Relaxed structures: Sr3Zn2P4

In Sr3Zn2P4, a fraction x of the Sr atoms was replaced by Ca. Every composition used one cell of 9 atoms with 3 of these sites, and the atoms and the lattice relaxed.

Sr3Zn2P4 (C2/m), relaxed in HSE06 (our DFT code):
{"group": "C2/m", "cell": {"a": 15.798, "b": 4.203, "c": 6.758, "beta": 112.84}, "sites": [["P", "4i", 0.0099, 0.5, 0.674], ["P", "4i", 0.206, 0, 0.181], ["Sr", "2a", 0, 0, 0], ["Sr", "4i", 0.1426, 0, 0.5743], ["Zn", "4i", 0.1719, 0.5, 0.9677]]}

Sr2CaZn2P4 (C2/m), relaxed in PBEsol (our DFT code):
{"group": "C2/m", "cell": {"a": 15.266, "b": 4.149, "c": 6.489, "beta": 111.75}, "sites": [["Ca", "2a", 0, 0, 0], ["P", "4i", 0.0076, 0.5, 0.6804], ["P", "4i", 0.2026, 0, 0.179], ["Sr", "4i", 0.1435, 0, 0.5807], ["Zn", "4i", 0.1678, 0.5, 0.969]]}

Sr2CaZn2P4 (C2/m), relaxed in GAM (VASP):
{"group": "C2/m", "cell": {"a": 15.621, "b": 4.22, "c": 6.575, "beta": 111.73}, "sites": [["Ca", "2a", 0, 0, 0], ["P", "4i", 0.0101, 0.5, 0.674], ["P", "4i", 0.2005, 0, 0.1774], ["Sr", "4i", 0.1412, 0, 0.5796], ["Zn", "4i", 0.1736, 0.5, 0.9728]]}

Sr2CaZn2P4 (C2/m), relaxed in HSE06 (our DFT code):
{"group": "C2/m", "cell": {"a": 15.49, "b": 4.207, "c": 6.572, "beta": 111.91}, "sites": [["Ca", "2a", 0, 0, 0], ["P", "4i", 0.0088, 0.5, 0.6789], ["P", "4i", 0.2024, 0, 0.1795], ["Sr", "4i", 0.1425, 0, 0.577], ["Zn", "4i", 0.17, 0.5, 0.97]]}

SrCa2Zn2P4 (C2/m), relaxed in PBEsol (our DFT code):
{"group": "C2/m", "cell": {"a": 15.228, "b": 3.997, "c": 6.645, "beta": 113.81}, "sites": [["Ca", "4i", 0.1421, 0, 0.5718], ["P", "4i", 0.0072, 0.5, 0.6733], ["P", "4i", 0.2108, 0, 0.2015], ["Sr", "2a", 0, 0, 0], ["Zn", "4i", 0.1729, 0.5, 0.9703]]}

SrCa2Zn2P4 (C2/m), relaxed in HSE06 (our DFT code):
{"group": "C2/m", "cell": {"a": 15.418, "b": 4.065, "c": 6.732, "beta": 114.04}, "sites": [["Ca", "4i", 0.142, 0, 0.5671], ["P", "4i", 0.0069, 0.5, 0.6713], ["P", "4i", 0.2109, 0, 0.2005], ["Sr", "2a", 0, 0, 0], ["Zn", "4i", 0.1736, 0.5, 0.9701]]}

Ca3Zn2P4 (C2/m), relaxed in HSE06 (our DFT code):
{"group": "C2/m", "cell": {"a": 15.087, "b": 4.061, "c": 6.535, "beta": 112.95}, "sites": [["Ca", "2a", 0, 0, 0], ["Ca", "4i", 0.142, 0, 0.5694], ["P", "4i", 0.006, 0.5, 0.6767], ["P", "4i", 0.207, 0, 0.1997], ["Zn", "4i", 0.1717, 0.5, 0.9721]]}
